Relaxed structures from a DFT study of interstitial W in B4C (Cm)

They can include metastable forms and reference structures, such as a clean host or a free molecule. Learned potentials proposed many of the starting structures, and made any amorphous part.

A periodic cell (B252C63W), relaxed in r2SCAN with forces of up to 0.25 eV/Å left:
316
Lattice="1.4589 0 13.2618 -10.6971 -8.391 -4.4211 10.6971 -8.391 4.4211" pbc="T T T"
B -8.315 -9.289 -3.078
B -8.318 -7.49 -3.076
B -5.375 -9.765 -2.143
B -5.378 -7.025 -2.13
B -4.503 -11.187 -1.627
B -8.88 -8.391 -1.631
B -4.504 -5.602 -1.622
B -6.298 -11.185 -1.517
B -6.301 -5.599 -1.509
C -5.247 -8.397 -1.307
B -2.21 -5.603 -0.851
B -2.221 -11.184 -0.841
B -6.59 -8.391 -0.833
C -3.558 -11.181 -0.335
C -7.934 -8.393 -0.341
C -3.548 -5.599 -0.345
C -2.639 -2.776 -0.089
C -2.644 -13.976 -0.027
B -0.019 -11.186 0.015
B -4.376 -8.386 0.013
C -2.643 -8.39 -0.014
B 0.868 -15.342 0.525
B 0.856 -12.62 0.534
B -3.503 -12.542 0.524
B -7.88 -9.75 0.524
B -3.505 -9.823 0.532
B 0.857 -9.749 0.537
B -7.883 -7.032 0.524
B -3.502 -6.951 0.537
B 0.871 -7.026 0.526
B -3.51 -4.22 0.472
B 0.87 -4.152 0.521
B 0.878 -1.434 0.518
B -1.999 -14.882 1.34
B -1.998 -13.081 1.346
B 2.374 -12.09 1.347
B -6.368 -10.28 1.344
B 2.373 -10.286 1.348
B 2.379 -6.484 1.341
B 2.378 -4.686 1.344
B -1.993 -3.677 1.283
B -1.985 -1.863 1.279
B -0.575 -15.873 1.426
B -0.58 -12.093 1.446
B -0.583 -10.277 1.446
B -4.947 -9.291 1.441
B -1.999 -9.289 1.352
B -4.947 -7.474 1.445
B -1.996 -7.489 1.352
B -6.371 -6.491 1.35
B -0.573 -6.499 1.433
B -0.578 -4.679 1.423
B -0.562 -0.9 1.416
B -3.432 -4.235 2.183
B 0.94 -15.36 2.271
B -3.433 -12.557 2.273
B 0.94 -12.61 2.279
B 5.317 -12.572 2.265
B -7.806 -9.763 2.273
B -3.435 -9.807 2.282
B 0.94 -9.765 2.28
B 5.314 -9.797 2.257
B -7.814 -7.015 2.27
B -3.429 -6.958 2.287
B 0.945 -7.011 2.271
B 5.316 -6.957 2.26
B 0.938 -4.168 2.271
B 5.318 -4.216 2.274
B 0.943 -1.421 2.268
B -2.523 -2.729 2.682
B -2.561 -13.983 2.788
B 1.818 -11.189 2.793
B -2.557 -8.388 2.797
B 6.191 -8.373 2.768
B 1.817 -5.587 2.789
B 0.019 -11.19 2.914
B -4.355 -8.379 2.913
B 4.393 -8.38 2.891
B 0.021 -5.596 2.906
C 5.44 -11.18 3.046
C 1.065 -13.988 3.096
C -3.3 -11.186 3.102
C -7.676 -8.391 3.101
C 1.075 -8.383 3.094
C -3.316 -5.595 3.094
C 5.449 -5.59 3.095
C 1.075 -2.79 3.1
B 8.496 -8.359 3.532
B -0.276 -13.989 3.575
B -4.643 -11.18 3.576
B 4.109 -11.194 3.562
B -9.019 -8.385 3.571
B -0.265 -8.413 3.568
B 4.107 -5.589 3.571
B -0.27 -2.837 3.558
B -4.655 -5.336 3.749
C 7.157 -8.347 4.03
C -1.615 -13.993 4.081
C -5.982 -11.186 4.079
C 2.773 -11.191 4.078
C -1.598 -8.417 4.084
C -6.054 -5.625 4.104
C 2.767 -5.588 4.076
C -1.599 -2.794 4.078
B 6.334 -11.175 4.333
B 1.933 -13.991 4.418
C 3.665 -13.989 4.396
B -2.434 -11.195 4.424
C -0.7 -11.198 4.404
B -6.805 -8.395 4.425
C -5.071 -8.392 4.403
B 1.942 -8.387 4.414
C 3.666 -8.376 4.378
B -2.405 -5.678 4.441
C -0.68 -5.623 4.416
B 6.319 -5.583 4.415
W -3.618 -3.666 4.392
B 1.947 -2.796 4.42
C 3.68 -2.793 4.395
B 7.228 -9.721 4.848
B -1.564 -12.633 4.947
B 2.804 -12.553 4.941
B -5.934 -9.83 4.946
B 2.815 -9.826 4.933
B -5.94 -6.958 4.944
B 7.192 -7.016 4.933
B 2.814 -6.948 4.937
B 2.827 -4.229 4.941
B -1.556 -9.768 4.952
B -1.517 -7.084 4.968
B -1.478 -4.206 5.01
B 4.316 -13.082 5.747
B 5.728 -12.071 5.746
B 5.751 -10.211 5.696
B 4.322 -9.264 5.719
B 4.325 -7.476 5.75
B -0.057 -15.89 5.757
B 1.365 -14.901 5.846
B 1.364 -13.086 5.848
B -0.054 -12.101 5.767
B -0.047 -10.299 5.77
B -4.429 -9.304 5.769
B 1.379 -9.303 5.848
B -4.422 -7.512 5.773
B -0.017 -6.53 5.79
B 5.747 -6.492 5.843
B 0.005 -4.728 5.802
B 5.75 -4.677 5.849
B 4.333 -3.688 5.761
B -0.05 -0.907 5.765
B -3.006 -12.103 5.855
B -3.004 -10.288 5.859
B -7.377 -9.309 5.852
B -7.378 -7.495 5.861
B 1.389 -7.493 5.851
B -2.949 -6.606 5.895
B 1.395 -3.709 5.858
B 1.375 -1.892 5.853
B -2.936 -4.843 6.065
B 7.27 -9.707 6.583
B -1.491 -12.623 6.694
B 2.879 -12.566 6.687
B -5.866 -9.823 6.696
B -1.483 -9.787 6.701
B 2.898 -9.814 6.681
B -1.441 -7.077 6.718
B -5.863 -6.987 6.698
B 2.896 -6.966 6.686
B 7.255 -7.006 6.687
B 2.904 -4.216 6.689
B -1.402 -4.226 6.758
B 6.132 -10.994 7.113
B 3.756 -13.988 7.221
B -0.617 -11.203 7.217
B -4.989 -8.405 7.216
B 3.771 -8.382 7.196
B -0.541 -5.638 7.24
B 3.771 -2.793 7.209
B 1.96 -13.986 7.315
B -2.411 -11.2 7.327
B -6.784 -8.403 7.325
B 1.976 -8.395 7.321
B 10.716 -8.394 7.317
B 6.339 -5.587 7.321
B 1.976 -2.799 7.322
B -2.345 -5.661 7.399
C -1.362 -13.998 7.517
C -5.73 -11.193 7.524
C 2.966 -11.185 7.502
C -1.336 -8.432 7.545
C 7.366 -8.39 7.494
C 3.034 -5.59 7.507
C -1.367 -2.82 7.525
C -5.761 -5.651 7.573
B 1.634 -11.19 7.987
B -2.69 -8.411 7.996
B 6.023 -8.386 7.994
B 1.705 -5.609 8.01
C 0.312 -11.193 8.519
C 5.44 -10.905 8.531
C -4.031 -8.398 8.502
C 4.686 -8.335 8.507
C 0.378 -5.615 8.535
B -0.49 -13.99 8.839
C 1.244 -13.985 8.812
B -4.862 -11.187 8.844
C -3.129 -11.19 8.821
B 3.836 -11.181 8.834
B -9.23 -8.388 8.831
C -7.501 -8.39 8.815
C 1.255 -8.401 8.828
B 8.24 -8.402 8.825
C 9.989 -8.399 8.808
C -3.111 -5.625 8.847
B 3.885 -5.578 8.842
C 5.619 -5.584 8.817
B -0.485 -2.801 8.84
C 1.249 -2.802 8.809
B -0.475 -8.408 8.861
B -4.858 -5.617 8.858
B 4.698 -9.7 9.349
B 0.387 -15.422 9.36
B 4.779 -12.675 9.396
B -3.992 -12.621 9.367
B 0.38 -12.555 9.368
B -3.985 -9.754 9.369
B 0.386 -9.837 9.384
B 9.148 -9.813 9.361
B -3.986 -7.048 9.382
B 0.397 -6.972 9.383
B 4.748 -7 9.365
B 9.125 -6.965 9.357
B -3.984 -4.175 9.374
B 0.395 -4.239 9.367
B 4.761 -4.149 9.365
B 0.391 -1.362 9.353
B 1.899 -14.888 10.185
B 1.896 -13.087 10.179
B -2.482 -12.09 10.188
B -2.479 -10.289 10.192
B 6.256 -10.344 10.197
B 1.891 -9.297 10.206
B 1.9 -7.499 10.199
B -2.48 -6.51 10.208
B 6.264 -6.491 10.184
B -2.476 -4.708 10.196
B 6.268 -4.692 10.184
B 1.899 -3.693 10.182
B 1.899 -1.897 10.175
B -1.059 -14.896 10.268
B -1.062 -13.081 10.274
B 3.321 -12.098 10.269
B -5.433 -10.276 10.275
B 3.303 -10.273 10.278
B -1.055 -9.305 10.291
B 7.678 -9.313 10.275
B -1.054 -7.491 10.287
B 7.682 -7.49 10.266
B -5.431 -6.514 10.287
B 3.312 -6.491 10.279
B 3.317 -4.676 10.275
B -1.052 -3.711 10.268
B -1.055 -1.884 10.261
B 6.256 -12.256 10.603
B 0.46 -15.407 11.108
B 0.457 -12.563 11.114
B 0.457 -9.817 11.131
B 4.856 -9.767 11.1
B 9.204 -9.83 11.112
B 0.462 -6.974 11.126
B 4.828 -7.01 11.112
B 9.205 -6.978 11.107
B 0.467 -4.219 11.109
B 4.834 -4.169 11.115
B 0.467 -1.371 11.099
B 4.74 -12.63 11.223
B 1.328 -13.983 11.629
B 1.334 -8.395 11.646
B 10.078 -8.4 11.628
B 5.707 -5.59 11.629
B 1.339 -2.793 11.622
B -0.466 -13.984 11.742
B 5.626 -11.194 11.749
B 8.28 -8.397 11.737
B 3.91 -5.589 11.745
B -0.451 -2.794 11.715
B 3.871 -11.179 11.778
B -0.462 -8.394 11.759
C 0.581 -11.194 11.949
C 4.959 -8.39 11.928
C 0.593 -5.591 11.94
B 7.987 -11.192 12.44
B 3.617 -8.395 12.413
B 7.993 -5.591 12.415
B 3.622 -2.795 12.413
B 3.598 -14.003 12.456
C 2.253 -13.977 12.932
C 2.284 -8.391 12.934
C 11.032 -8.392 12.913
C 6.654 -5.585 12.918
C 2.282 -2.794 12.916
C 6.652 -11.179 12.966
C 7.559 -8.385 13.226
C 3.19 -5.588 13.237
C 3.159 -11.176 13.252
B 5.824 -8.381 13.252
B 1.459 -5.592 13.261
B 6.703 -9.808 13.792
B 6.7 -6.946 13.773
B 8.214 -9.279 14.595
B 8.21 -7.482 14.587
B 5.261 -13.088 14.696
B 5.254 -9.287 14.687
B 5.258 -7.471 14.684
B 5.262 -3.702 14.696
C 11.305 -8.393 16.349

A periodic cell (B252C63W, charge -2), relaxed in r2SCAN with forces of up to 0.19 eV/Å left:
316
Lattice="1.4589 0 13.2618 -10.6971 -8.391 -4.4211 10.6971 -8.391 4.4211" pbc="T T T"
B -8.308 -9.039 -3.06
B -8.378 -7.356 -3.036
B -6.767 -9.745 -2.696
B -5.184 -12.71 -2.13
B -5.185 -9.666 -2.131
B -5.357 -7.014 -2.135
B -4.482 -11.188 -1.636
B -8.954 -8.296 -1.573
B -4.492 -5.587 -1.628
B -6.36 -11.188 -1.544
B -6.284 -5.581 -1.512
B -6.611 -8.62 -1.32
C -5.14 -8.344 -1.296
B -2.222 -11.188 -0.85
B -2.216 -5.597 -0.842
C -7.858 -8.388 -0.42
C -3.55 -11.188 -0.324
C -3.549 -5.589 -0.329
B -0.034 -16.746 0.006
C -2.635 -13.988 -0.009
B -0.011 -11.188 0.002
B -4.374 -8.359 0.024
C -2.635 -8.389 -0.009
B -0.034 -5.63 0.006
C -2.637 -2.797 -0.017
B 0.836 -15.301 0.519
B -3.501 -12.559 0.532
B 0.869 -12.613 0.524
B -3.501 -9.818 0.532
B 0.869 -9.764 0.523
B -7.859 -9.724 0.488
B -7.827 -7.061 0.475
B 0.835 -7.076 0.519
B -3.493 -6.949 0.541
B -3.506 -4.231 0.531
B 0.804 -4.192 0.509
B 0.804 -1.403 0.509
B 2.382 -12.085 1.346
B -6.362 -10.283 1.338
B 2.382 -10.291 1.346
B -6.358 -6.492 1.334
B -0.604 -15.839 1.44
B -2.004 -14.877 1.355
B -1.995 -13.085 1.356
B -0.574 -12.096 1.438
B -0.574 -10.281 1.439
B -4.947 -9.291 1.434
B -1.995 -9.291 1.356
B -4.941 -7.472 1.442
B -2.004 -7.499 1.355
B 2.319 -6.629 1.386
B -0.604 -6.537 1.44
B 2.389 -4.946 1.36
B -0.604 -4.718 1.435
B -2.002 -3.702 1.351
W 2.458 -2.795 1.392
B -2.002 -1.893 1.351
B -0.603 -0.876 1.436
B 3.93 -4.241 1.725
B -7.793 -7.021 2.248
B 0.874 -15.3 2.292
B -3.433 -12.566 2.278
B 0.941 -12.598 2.275
B 5.335 -12.553 2.277
B -7.796 -9.759 2.257
B -3.433 -9.81 2.278
B 0.941 -9.778 2.275
B 5.335 -9.823 2.277
B 0.874 -7.076 2.292
B -3.428 -6.966 2.284
B 5.341 -6.972 2.286
B -3.436 -4.219 2.281
B 0.902 -4.238 2.304
B 0.903 -1.357 2.303
B -2.56 -13.985 2.801
B 1.82 -11.188 2.791
B -2.56 -8.391 2.801
B 6.205 -8.398 2.793
B 1.743 -5.69 2.848
B -2.56 -2.797 2.796
B 0.02 -11.188 2.905
B -4.352 -8.383 2.905
B 4.413 -8.404 2.909
B -0.015 -5.636 2.921
C 1.059 -13.942 3.122
C -3.302 -11.188 3.101
C 5.459 -11.188 3.109
C -7.668 -8.386 3.089
C 1.059 -8.434 3.121
C -3.3 -5.591 3.11
C 5.558 -5.641 3.124
B 4.087 -5.366 3.101
C 1.067 -2.796 3.146
B -0.283 -13.974 3.585
B -4.647 -11.188 3.571
B 4.113 -11.188 3.578
B -9.007 -8.395 3.567
B -0.283 -8.401 3.585
B 8.481 -8.389 3.579
B -4.647 -5.598 3.571
B -0.276 -2.8 3.583
C 2.839 -5.598 4.001
C -1.619 -13.987 4.096
C -5.982 -11.188 4.078
C 2.772 -11.188 4.078
C -1.619 -8.389 4.096
C 7.148 -8.396 4.092
C -5.985 -5.585 4.074
C -1.615 -2.797 4.09
B 1.96 -13.988 4.418
C 3.691 -13.983 4.392
B -2.436 -11.188 4.424
C -0.702 -11.189 4.4
B 6.324 -11.188 4.428
B -6.804 -8.381 4.413
C -5.07 -8.373 4.388
B 1.96 -8.388 4.418
C 3.691 -8.393 4.392
B -2.438 -5.591 4.436
C -0.715 -5.603 4.406
B 6.323 -5.626 4.445
C 3.701 -2.797 4.413
B 1.962 -2.797 4.455
B 2.822 -12.549 4.944
B -5.928 -9.813 4.932
B 2.821 -9.827 4.944
B -5.929 -6.945 4.937
B 2.87 -6.924 4.896
B 2.838 -4.261 4.91
B -1.565 -12.624 4.953
B -1.565 -9.752 4.952
B 7.191 -9.754 4.952
B -1.565 -7.031 4.959
B 7.203 -7.037 4.963
B -1.559 -4.157 4.952
B -4.422 -9.264 5.748
B -0.045 -15.882 5.767
B 1.396 -14.908 5.83
B 4.329 -13.082 5.763
B -0.053 -12.09 5.771
B -0.054 -10.286 5.771
B -7.368 -9.289 5.848
B 4.329 -9.294 5.763
B -7.372 -7.475 5.844
B -4.424 -7.473 5.763
B 1.395 -7.468 5.83
B 4.339 -7.493 5.755
B -0.045 -6.494 5.766
B -0.044 -4.693 5.765
B 1.388 -3.713 5.849
B 4.335 -3.702 5.759
B 1.388 -1.881 5.849
B -0.044 -0.901 5.766
B 1.378 -13.082 5.852
B -3.012 -12.102 5.85
B 5.748 -12.095 5.858
B -3.012 -10.274 5.85
B 5.747 -10.282 5.859
B 1.378 -9.294 5.852
B -3.003 -6.496 5.865
B 5.756 -6.513 5.863
B -2.999 -4.681 5.864
B 5.75 -4.694 5.855
B -1.497 -12.609 6.702
B 2.893 -12.563 6.69
B -5.843 -9.812 6.663
B -1.497 -9.767 6.702
B 2.893 -9.813 6.691
B 7.262 -9.766 6.701
B -5.861 -6.961 6.69
B -1.482 -7.017 6.703
B 2.904 -6.964 6.669
B 7.27 -7.019 6.705
B -1.477 -4.17 6.699
B 2.902 -4.226 6.678
B 3.767 -13.985 7.201
B -0.626 -11.188 7.219
B -4.987 -8.382 7.205
B 3.767 -8.391 7.201
B -0.603 -5.593 7.215
B 3.77 -2.797 7.203
B 1.977 -13.993 7.311
B -2.447 -11.188 7.326
B 6.344 -11.188 7.329
B -6.789 -8.375 7.319
B 1.977 -8.383 7.311
B 10.681 -8.349 7.342
B -2.402 -5.59 7.331
B 6.345 -5.602 7.326
B 1.981 -2.797 7.319
C -5.64 -11.188 7.365
C -1.358 -13.984 7.526
C 3.024 -11.188 7.521
C -1.357 -8.392 7.526
C 7.397 -8.394 7.532
C -5.737 -5.59 7.529
C 3.029 -5.599 7.51
C -1.344 -2.797 7.528
B 1.677 -11.188 7.982
B -2.696 -8.396 8.027
B 6.05 -8.386 7.993
B 1.69 -5.59 7.989
C 0.342 -11.188 8.495
C -4.039 -8.365 8.495
C 4.712 -8.399 8.496
C 0.352 -5.591 8.503
B -0.474 -13.984 8.837
C 1.258 -13.989 8.808
B -4.934 -11.188 8.766
C -3.205 -11.188 8.822
B 3.892 -11.188 8.843
C 5.624 -11.188 8.821
B -0.474 -8.392 8.837
C 1.258 -8.388 8.807
C 9.982 -8.382 8.828
C -7.544 -8.304 8.805
B -4.86 -5.584 8.849
C -3.124 -5.582 8.82
B 3.894 -5.604 8.834
C 5.627 -5.613 8.81
B -0.47 -2.797 8.848
C 1.263 -2.797 8.819
B 8.26 -8.393 8.857
B 0.396 -15.421 9.362
B -3.938 -12.642 9.385
B 0.403 -12.55 9.358
B 4.765 -12.623 9.366
B 0.403 -9.826 9.357
B 4.765 -9.753 9.366
B 9.138 -9.828 9.374
B -3.936 -9.734 9.385
B -3.989 -7.018 9.372
B 0.396 -6.955 9.362
B 4.768 -7.04 9.359
B 9.132 -6.954 9.38
B 0.404 -4.23 9.372
B 4.769 -4.172 9.353
B -3.976 -4.149 9.368
B 0.405 -1.364 9.371
B 1.905 -14.881 10.18
B 1.905 -13.084 10.179
B -2.416 -12.068 10.168
B 6.273 -12.088 10.191
B -2.415 -10.308 10.168
B 6.272 -10.288 10.191
B 1.905 -9.292 10.179
B 1.904 -7.495 10.179
B -2.475 -6.486 10.179
B 6.273 -6.511 10.184
B -2.468 -4.684 10.188
B 6.275 -4.72 10.17
B 1.92 -3.698 10.19
B 1.92 -1.897 10.19
B -1.05 -14.893 10.268
B -1.03 -13.071 10.266
B 3.324 -12.097 10.274
B 3.324 -10.28 10.274
B -1.03 -9.306 10.266
B 7.698 -9.304 10.285
B -1.05 -7.483 10.268
B 7.695 -7.489 10.287
B -5.437 -6.465 10.297
B 3.325 -6.51 10.265
B 3.329 -4.697 10.27
B -1.038 -3.703 10.28
B -1.038 -1.892 10.28
B 0.464 -15.401 11.108
B 0.47 -12.561 11.107
B 4.835 -12.61 11.118
B 0.47 -9.816 11.107
B 4.835 -9.766 11.118
B 9.219 -9.814 11.121
B 0.464 -6.975 11.107
B 4.836 -7.023 11.112
B 9.216 -6.968 11.124
B 0.481 -4.217 11.122
B 4.854 -4.173 11.084
B 0.481 -1.377 11.122
B 1.336 -13.976 11.622
B 5.71 -11.188 11.635
B 1.336 -8.401 11.622
B 10.094 -8.392 11.636
B 5.709 -5.604 11.627
B 1.388 -2.797 11.645
B -0.459 -13.984 11.745
B 3.912 -11.188 11.746
B -0.459 -8.392 11.745
B 3.907 -5.61 11.74
B 8.295 -8.395 11.753
B -0.437 -2.797 11.754
C 0.585 -11.188 11.936
C 0.581 -5.604 11.932
C 4.96 -8.396 11.95
B 3.614 -13.985 12.421
B 8.009 -11.188 12.419
B 3.614 -8.391 12.421
B 8.001 -5.588 12.45
B 3.873 -2.798 12.661
C 2.27 -13.956 12.914
C 6.668 -11.188 12.917
C 2.27 -8.42 12.914
C 11.05 -8.394 12.924
C 6.658 -5.62 12.917
C 2.336 -2.797 12.932
C 3.188 -11.188 13.239
C 7.573 -8.404 13.241
C 3.153 -5.682 13.226
B 5.837 -8.401 13.271
B 6.72 -9.836 13.789
B 6.708 -6.967 13.793
B 8.229 -9.301 14.61
B 8.222 -7.499 14.6
B 5.279 -13.054 14.701
B 5.279 -9.322 14.701
B 5.26 -7.521 14.719
C 11.279 -8.381 16.354

A periodic cell (B252C63W, charge -3, net moment 1 μB), relaxed in r2SCAN:
316
Lattice="1.4589 0 13.2618 -10.6971 -8.391 -4.4211 10.6971 -8.391 4.4211" pbc="T T T"
B -8.311 -9.293 -3.078
B -8.314 -7.494 -3.082
B -5.361 -9.771 -2.136
B -5.362 -7.026 -2.138
B -4.48 -11.192 -1.607
B -8.873 -8.398 -1.636
B -4.494 -5.601 -1.625
B -6.289 -11.184 -1.505
B -6.288 -5.608 -1.511
C -5.237 -8.399 -1.308
B -6.585 -8.384 -0.848
B -2.212 -5.605 -0.847
B -2.171 -11.22 -0.715
C -3.552 -11.195 -0.297
C -7.923 -8.392 -0.341
C -3.547 -5.603 -0.334
C -2.665 -13.993 -0.002
B -4.373 -8.398 0.015
C -2.642 -8.397 -0.01
B -0.006 -5.577 0.005
C -2.641 -2.799 -0.039
B 0 -0.008 0.005
B -0.277 -11.25 0.121
B 0.869 -15.354 0.515
B -7.873 -9.747 0.528
B 0.775 -9.739 0.475
B -7.871 -7.033 0.529
B -3.504 -6.96 0.535
B 0.859 -7.013 0.508
B -3.5 -4.235 0.515
B 0.871 -4.151 0.523
B 0.877 -1.437 0.521
B 0.719 -12.723 0.642
B -3.529 -12.555 0.56
B -3.508 -9.831 0.554
B 2.374 -6.487 1.34
B 2.376 -4.686 1.344
B -1.99 -3.694 1.331
B -1.989 -1.899 1.331
B -0.572 -15.885 1.441
B -2.012 -14.895 1.368
B -2.049 -13.105 1.408
B 2.312 -12.198 1.395
B -6.371 -10.284 1.356
B 2.452 -10.322 1.385
B -4.949 -9.298 1.449
B -2.003 -9.28 1.38
B -4.951 -7.484 1.442
B -1.997 -7.483 1.361
B -6.37 -6.494 1.352
B -0.574 -6.482 1.437
B -0.571 -4.671 1.433
B -0.566 -0.919 1.432
B -0.609 -10.28 1.481
B -0.672 -12.145 1.55
B 0.947 -15.371 2.273
B 0.892 -12.653 2.32
B -3.469 -12.574 2.305
B 5.316 -12.568 2.276
B -7.807 -9.759 2.28
B -3.439 -9.81 2.298
B 0.934 -9.774 2.265
B 5.338 -9.801 2.283
B -7.807 -7.01 2.28
B -3.44 -6.965 2.284
B 0.941 -7.007 2.264
B 5.326 -6.962 2.273
B -3.421 -4.221 2.259
B 0.943 -4.163 2.272
B 5.315 -4.213 2.291
B 0.95 -1.428 2.27
B -2.594 -13.999 2.823
B 1.803 -11.214 2.774
B -2.565 -8.385 2.812
B 6.208 -8.38 2.795
B 1.814 -5.585 2.785
B -2.546 -2.798 2.77
B -0.013 -11.191 2.933
B -4.359 -8.386 2.918
B 4.423 -8.366 2.913
B 0.022 -5.588 2.901
C 1.065 -14.037 3.138
C -3.313 -11.188 3.126
C 5.444 -11.185 3.096
C -7.678 -8.386 3.112
C 1.073 -8.376 3.092
C -3.314 -5.588 3.101
C 5.448 -5.591 3.108
C 1.088 -2.793 3.104
B 4.081 -11.177 3.529
B -0.28 -13.954 3.575
B -4.652 -11.183 3.603
B -9.024 -8.386 3.58
B -0.266 -8.425 3.556
B 8.484 -8.383 3.578
B -4.655 -5.561 3.601
B 4.1 -5.597 3.569
B -0.261 -2.804 3.557
C -1.621 -13.973 4.091
C -5.995 -11.183 4.089
C 2.759 -11.183 4.073
C -1.6 -8.398 4.09
C 7.149 -8.381 4.089
C -5.995 -5.587 4.093
C 2.763 -5.576 4.076
C -1.599 -2.801 4.063
B 1.953 -13.996 4.427
C 3.685 -13.993 4.4
B -2.433 -11.183 4.445
C -0.703 -11.179 4.418
B 6.315 -11.19 4.411
B -6.804 -8.383 4.435
C -5.075 -8.388 4.407
B 1.942 -8.373 4.404
C 3.684 -8.366 4.382
B -2.43 -5.6 4.415
C -0.7 -5.595 4.39
B 6.306 -5.593 4.437
B 1.95 -2.79 4.425
C 3.682 -2.791 4.407
B 2.819 -12.545 4.938
B 2.819 -9.804 4.916
B 7.197 -9.754 4.934
B -1.554 -7.036 4.941
B 2.815 -6.942 4.932
B -1.566 -4.16 4.937
B 2.815 -4.227 4.948
B -1.561 -12.615 4.962
B -5.933 -9.822 4.955
B -1.554 -9.753 4.967
B 7.181 -7.029 4.961
B -5.937 -6.943 4.964
B 4.322 -9.271 5.742
B -0.034 -0.891 5.748
B -0.04 -15.876 5.753
B 1.38 -13.078 5.845
B 4.33 -13.086 5.762
B -0.035 -12.087 5.77
B 5.756 -12.097 5.842
B -0.03 -10.284 5.773
B 5.751 -10.273 5.838
B -4.422 -9.295 5.777
B 1.378 -9.282 5.837
B -4.429 -7.493 5.77
B 1.375 -7.469 5.841
B 4.317 -7.477 5.752
B -3 -6.511 5.849
B -0.049 -6.491 5.755
B -3.014 -4.704 5.838
B -0.055 -4.693 5.758
B 4.318 -3.696 5.776
B 1.382 -14.894 5.852
B -2.993 -12.087 5.877
B -2.99 -10.278 5.882
B -7.375 -9.294 5.863
B -7.38 -7.477 5.867
B 5.732 -6.505 5.863
B 5.728 -4.693 5.872
B 1.37 -3.7 5.852
B 1.38 -1.881 5.854
B 2.881 -9.797 6.646
B -1.466 -12.603 6.706
B 2.893 -12.535 6.684
B -5.862 -9.807 6.704
B -1.458 -9.774 6.715
B 7.273 -9.769 6.677
B -1.482 -7.017 6.691
B 2.886 -6.959 6.683
B 7.245 -7.027 6.708
B -5.848 -6.941 6.721
B -1.491 -4.176 6.683
B 2.882 -4.216 6.699
B 3.76 -13.976 7.214
B -0.518 -11.189 7.235
B -4.984 -8.388 7.218
B 3.762 -8.376 7.186
B -0.613 -5.594 7.204
B 3.758 -2.793 7.219
B 1.948 -13.983 7.315
B 6.366 -11.194 7.3
B -6.781 -8.375 7.332
B 1.971 -8.388 7.309
B 10.731 -8.396 7.317
B -2.41 -5.596 7.326
B 6.317 -5.604 7.344
B 1.965 -2.793 7.324
B -2.367 -11.19 7.351
C 3.052 -11.125 7.402
C -1.391 -14 7.498
C -5.727 -11.182 7.532
C -1.344 -8.387 7.523
C 7.402 -8.407 7.517
C -5.683 -5.603 7.539
C 3.019 -5.587 7.525
C -1.326 -2.796 7.488
B -2.685 -8.397 8.002
B 6.057 -8.386 7.99
B 1.677 -5.612 7.999
B 1.972 -11.438 8.398
C 0.437 -11.235 8.519
C -4.024 -8.4 8.507
C 4.715 -8.36 8.472
C 0.335 -5.595 8.495
B 3.977 -11.136 8.666
B -0.555 -14.024 8.834
C 1.169 -14.048 8.786
C -3.119 -11.194 8.834
C 5.696 -11.186 8.775
C -7.5 -8.389 8.82
B -0.467 -8.402 8.841
C 1.26 -8.389 8.811
B 8.293 -8.385 8.822
C 10.02 -8.383 8.802
C -3.123 -5.6 8.831
C 5.612 -5.59 8.829
B -0.483 -2.804 8.829
C 1.249 -2.799 8.817
B -4.857 -11.187 8.853
B -4.861 -5.616 8.85
B 3.886 -5.587 8.854
B 0.244 -12.565 9.347
B 9.171 -9.82 9.339
B 4.793 -9.738 9.314
B 0.355 -15.452 9.351
B -3.999 -12.625 9.381
B 4.697 -12.595 9.379
B 0.427 -9.859 9.361
B -3.976 -9.757 9.376
B -3.975 -7.04 9.377
B 0.39 -6.958 9.365
B 4.754 -7.023 9.377
B 9.147 -6.946 9.358
B -3.998 -4.167 9.373
B 0.388 -4.238 9.361
B 4.764 -4.152 9.376
B 0.384 -1.371 9.358
B 2.995 -12 9.738
B 1.787 -13.136 10.046
B 6.263 -12.105 10.143
B 6.372 -10.271 10.085
B 1.859 -14.925 10.176
B -2.496 -12.101 10.202
B -2.462 -10.295 10.2
B 1.937 -9.25 10.192
B 7.745 -9.297 10.227
B 1.9 -7.471 10.189
B -2.469 -6.503 10.192
B 6.262 -6.496 10.192
B -2.482 -4.702 10.192
B 6.276 -4.687 10.197
B 1.897 -3.696 10.183
B 1.896 -1.895 10.184
B -1.094 -14.933 10.263
B -1.129 -13.137 10.265
B -5.425 -10.277 10.284
B 3.364 -10.281 10.25
B -1.039 -9.301 10.266
B -1.049 -7.487 10.272
B 7.701 -7.488 10.259
B -5.421 -6.526 10.283
B 3.317 -6.491 10.286
B 3.32 -4.678 10.281
B -1.059 -3.71 10.266
B -1.06 -1.892 10.266
B 5.071 -9.658 11.016
B 0.419 -15.436 11.106
B 0.382 -12.611 11.069
B 0.465 -9.787 11.104
B 9.231 -9.813 11.09
B 0.458 -6.968 11.115
B 4.821 -7.016 11.141
B 9.209 -6.977 11.099
B 0.459 -4.22 11.108
B 4.836 -4.166 11.123
B 0.456 -1.382 11.108
B 4.893 -12.571 11.222
B 5.943 -11.14 11.547
B 1.293 -14.038 11.634
B 10.09 -8.397 11.613
B 5.704 -5.59 11.634
B 1.333 -2.798 11.627
B -0.503 -14.011 11.744
B -0.456 -8.395 11.745
B 1.36 -8.368 11.653
B 8.294 -8.4 11.731
B -0.464 -2.801 11.733
B 4.328 -10.902 11.849
B 3.908 -5.595 11.75
W 2.609 -11.915 11.886
C 0.511 -11.204 11.851
C 4.934 -8.362 11.923
C 0.587 -5.585 11.939
B 3.624 -13.638 12.376
B 8.049 -11.177 12.434
B 7.971 -5.596 12.41
B 3.624 -2.796 12.418
B 3.624 -8.845 12.563
C 2.237 -14.039 12.926
C 11.024 -8.413 12.909
C 6.644 -5.589 12.936
C 2.283 -2.794 12.916
C 6.735 -11.179 12.96
C 2.245 -8.329 12.956
C 3.625 -10.347 13.085
B 5.805 -8.389 13.249
C 7.561 -8.394 13.235
C 3.188 -5.587 13.239
B 6.707 -9.811 13.797
B 6.695 -6.963 13.783
B 8.218 -9.286 14.612
B 8.204 -7.503 14.605
B 5.241 -13.11 14.712
B 5.26 -7.479 14.701
B 5.26 -3.699 14.707
B 5.28 -9.286 14.769
C 11.282 -8.41 16.363
